Relaxed structures: P63/mmc Co(0001) on Pnma SrZnO2(001)

7 cells of Co(0001) on 2 of SrZnO2(001), with [1-540] along [010]; the film is strained by +2.5% and +2.2% in the plane and −2.5% along its normal. The learned potential PET-MAD placed the film on the substrate, for up to three pairs of terminations. DFT then relaxed up to 6 Å on each side of the interface, with the rest of the substrate held and the rest of the film rigid, and the same atoms of each slab alone.

The interface (Co42O32Sr16Zn16), relaxed in r2SCAN+rVV10:
106
Lattice="-6.6658 0 0 -3.3329 -5.7911 0 0 0 46.08" pbc="T T F"
O -4.166 -1.383 6.637
O -0.833 -1.383 6.637
Zn -5.832 -1.854 7.335
Zn -2.499 -1.854 7.335
Sr -7.499 -4.907 7.59
Sr -4.166 -4.907 7.59
O -5.834 -3.349 8.636
O -2.501 -3.349 8.636
O -5.834 -0.368 8.96
O -2.501 -0.368 8.96
Sr -7.499 -1.889 10.075
Sr -4.166 -1.889 10.075
Zn -9.165 -4.686 10.198
Zn -5.832 -4.686 10.198
O -7.498 -4.298 11.174
O -4.165 -4.298 11.174
O -5.833 -1.505 12.061
O -2.5 -1.505 12.061
Sr -5.833 -4.008 13.093
Sr -2.5 -4.008 13.093
Zn -4.166 -1.185 13.079
Zn -0.833 -1.185 13.079
O -7.499 -5.501 14.348
O -4.166 -5.501 14.348
O -7.499 -2.606 14.52
O -4.166 -2.606 14.52
Zn -7.499 -4.08 15.79
Zn -4.166 -4.08 15.79
Sr -5.833 -1.112 15.776
Sr -2.5 -1.112 15.776
O -9.165 -4.4 16.807
O -5.833 -4.4 16.807
O -4.166 -1.391 17.72
O -0.833 -1.391 17.72
Zn -5.833 -1.711 18.738
Zn -2.5 -1.711 18.738
Sr -7.499 -4.679 18.752
Sr -4.166 -4.679 18.752
O -5.833 -3.185 20.007
O -2.5 -3.185 20.007
O -5.833 -0.29 20.18
O -2.5 -0.29 20.18
Zn -9.165 -4.606 21.449
Zn -5.833 -4.606 21.449
Sr -7.499 -1.783 21.435
Sr -4.166 -1.783 21.435
O -7.499 -4.286 22.466
O -4.166 -4.286 22.466
O -5.835 -1.445 23.331
O -2.504 -1.502 23.35
Zn -4.169 -1.08 24.316
Zn -0.837 -1.082 24.313
Sr -5.838 -3.912 24.364
Sr -2.503 -3.931 24.425
O -7.456 -5.417 25.583
O -4.22 -5.416 25.575
O -7.455 -2.502 25.789
O -4.22 -2.499 25.798
Sr -2.505 -1.093 26.921
Sr -5.841 -0.91 26.923
Zn -4.265 -3.955 27.088
Zn -7.425 -3.942 27.103
O -2.514 -4.344 27.685
O -5.831 -4.606 28.022
Co -9.088 -4.437 29.648
Co -4.822 -5.312 29.731
Co -6.62 -3.598 29.681
Co -4.256 -2.686 29.811
Co -3.84 -0.319 29.82
Co -1.843 -1.987 29.859
Co -6.221 -1.153 29.869
Co -7.652 -4.667 31.63
Co -5.248 -3.881 31.644
Co -3.34 -5.502 31.668
Co -2.87 -3.084 31.682
Co -7.135 -2.253 31.736
Co -4.752 -1.382 31.731
Co -2.378 -0.563 31.697
Co -4.765 -5.267 33.707
Co -9.045 -4.441 33.712
Co -6.666 -3.615 33.711
Co -4.299 -2.788 33.71
Co -1.925 -1.954 33.714
Co -6.208 -1.123 33.719
Co -3.819 -0.291 33.708
Co -3.339 -5.538 35.654
Co -7.624 -4.711 35.654
Co -5.244 -3.883 35.654
Co -2.863 -3.056 35.654
Co -7.148 -2.229 35.654
Co -4.767 -1.401 35.654
Co -2.387 -0.574 35.654
Co -4.767 -5.262 37.604
Co -9.053 -4.435 37.604
Co -6.672 -3.608 37.604
Co -4.291 -2.78 37.604
Co -1.911 -1.953 37.604
Co -6.196 -1.126 37.604
Co -3.815 -0.298 37.604
Co -3.339 -5.538 39.555
Co -7.624 -4.711 39.555
Co -5.244 -3.883 39.555
Co -2.863 -3.056 39.555
Co -7.148 -2.229 39.555
Co -4.767 -1.401 39.555
Co -2.387 -0.574 39.555

The strained slab of P63/mmc Co(0001) alone (Co42), relaxed in r2SCAN+rVV10:
42
Lattice="-6.6658 0 0 -3.3329 -5.7911 0 0 0 23.04" pbc="T T F"
Co -4.773 -5.266 6.634
Co -9.058 -4.439 6.634
Co -6.677 -3.611 6.634
Co -4.297 -2.784 6.634
Co -1.916 -1.957 6.634
Co -6.201 -1.13 6.634
Co -3.821 -0.302 6.634
Co -3.342 -5.539 8.526
Co -7.627 -4.711 8.526
Co -5.247 -3.884 8.526
Co -2.866 -3.057 8.526
Co -7.151 -2.229 8.526
Co -4.771 -1.402 8.526
Co -2.39 -0.575 8.526
Co -4.776 -5.268 10.556
Co -9.061 -4.441 10.556
Co -6.681 -3.613 10.556
Co -4.3 -2.786 10.556
Co -1.919 -1.959 10.556
Co -6.205 -1.131 10.556
Co -3.824 -0.304 10.556
Co -3.342 -5.541 12.495
Co -7.628 -4.713 12.495
Co -5.247 -3.886 12.495
Co -2.866 -3.059 12.495
Co -7.151 -2.231 12.495
Co -4.771 -1.404 12.495
Co -2.39 -0.577 12.495
Co -4.771 -5.265 14.445
Co -9.056 -4.438 14.445
Co -6.675 -3.61 14.445
Co -4.295 -2.783 14.445
Co -1.914 -1.956 14.445
Co -6.199 -1.128 14.445
Co -3.819 -0.301 14.445
Co -3.342 -5.541 16.396
Co -7.628 -4.713 16.396
Co -5.247 -3.886 16.396
Co -2.866 -3.059 16.396
Co -7.151 -2.231 16.396
Co -4.771 -1.404 16.396
Co -2.39 -0.577 16.396
